Relaxed structures: Pnma YF3(101) on Fm-3m CaF2(111)

1 cell of YF3(101) on 4 of CaF2(111), with [010] along [1-21]; the film is strained by −0.4% and −2.8% in the plane and +1.5% along its normal. The learned potential PET-MAD placed the film on the substrate, for up to three pairs of terminations. DFT then relaxed up to 6 Å on each side of the interface, with the rest of the substrate held and the rest of the film rigid, and the same atoms of each slab alone.

The strained slab of Pnma YF3(101) alone (72 F and 24 Y atoms), relaxed in r2SCAN+rVV10:
96
Lattice="0 6.6465 0 -7.6747 0 0 0 0 35.84" pbc="T T F"
F -5.94 4.267 6.844
F -2.223 4.266 7.384
F -0.502 2.238 7.571
F -0.503 6.296 7.57
Y -4.223 4.267 8.17
Y -0.113 4.267 8.245
F -3.577 2.15 8.424
F -3.577 6.385 8.424
Y -1.59 0.944 8.958
F -5.936 2.921 8.973
F -5.937 5.614 8.972
Y -5.153 0.944 9.631
F -1.41 3.03 9.797
F -1.409 5.504 9.796
F -7.372 0.943 10.211
F -3.856 4.267 10.384
F -3.142 0.944 10.774
F -7.183 4.267 11.147
F -5.479 2.183 11.456
F -5.481 6.35 11.454
Y -1.666 4.268 11.686
F -1.088 2.182 12.261
Y -5.245 4.267 12.252
F -1.089 6.354 12.258
F -3.387 3.017 12.615
F -3.386 5.518 12.615
Y -6.936 0.942 12.712
Y -2.783 0.945 13.179
F -6.666 3.017 13.504
F -6.67 5.512 13.501
F -4.964 0.938 13.886
F -1.353 4.268 14.057
F -0.709 0.94 14.511
F -4.773 4.27 14.684
F -3.071 2.191 15.065
F -3.068 6.345 15.067
Y -6.956 4.265 15.388
F -6.327 2.195 15.922
Y -2.816 4.267 15.857
F -6.331 6.346 15.918
F -0.979 3.016 16.287
F -0.974 5.51 16.291
Y -4.49 0.942 16.352
Y -0.349 0.945 16.82
F -4.233 3.017 17.145
F -4.237 5.512 17.142
F -2.531 0.938 17.527
F -6.595 4.268 17.698
F -5.95 0.94 18.152
F -2.34 4.27 18.325
F -0.638 2.191 18.706
F -0.635 6.345 18.708
Y -4.523 4.265 19.029
Y -0.383 4.267 19.498
F -3.894 2.195 19.563
F -3.898 6.346 19.559
F -6.22 3.016 19.928
F -6.215 5.51 19.932
Y -2.057 0.942 19.992
Y -5.591 0.945 20.461
F -1.8 3.017 20.785
F -1.804 5.512 20.783
F -0.098 0.938 21.168
F -4.162 4.268 21.339
F -3.517 0.94 21.793
F -7.582 4.27 21.966
F -5.88 2.191 22.347
F -5.877 6.345 22.349
Y -2.09 4.265 22.67
Y -5.625 4.267 23.139
F -1.461 2.195 23.204
F -1.465 6.346 23.2
Y -7.297 0.944 23.602
F -3.779 3.026 23.59
F -3.778 5.505 23.593
Y -3.198 0.943 24.167
F -7.065 3.026 24.402
F -7.066 5.509 24.401
F -5.355 0.943 24.702
F -1.727 4.269 25.081
F -1.034 0.944 25.454
F -5.176 4.27 25.644
F -3.465 2.18 26.062
F -3.466 6.355 26.062
Y -7.392 4.268 26.229
F -6.607 2.288 26.886
Y -3.285 4.268 26.898
F -6.607 6.249 26.886
F -1.289 3.063 27.436
F -1.29 5.473 27.436
Y -4.764 0.946 27.618
Y -0.656 0.945 27.673
F -4.369 2.977 28.296
F -4.371 5.56 28.295
F -2.643 0.949 28.501
F -6.633 0.939 29.037
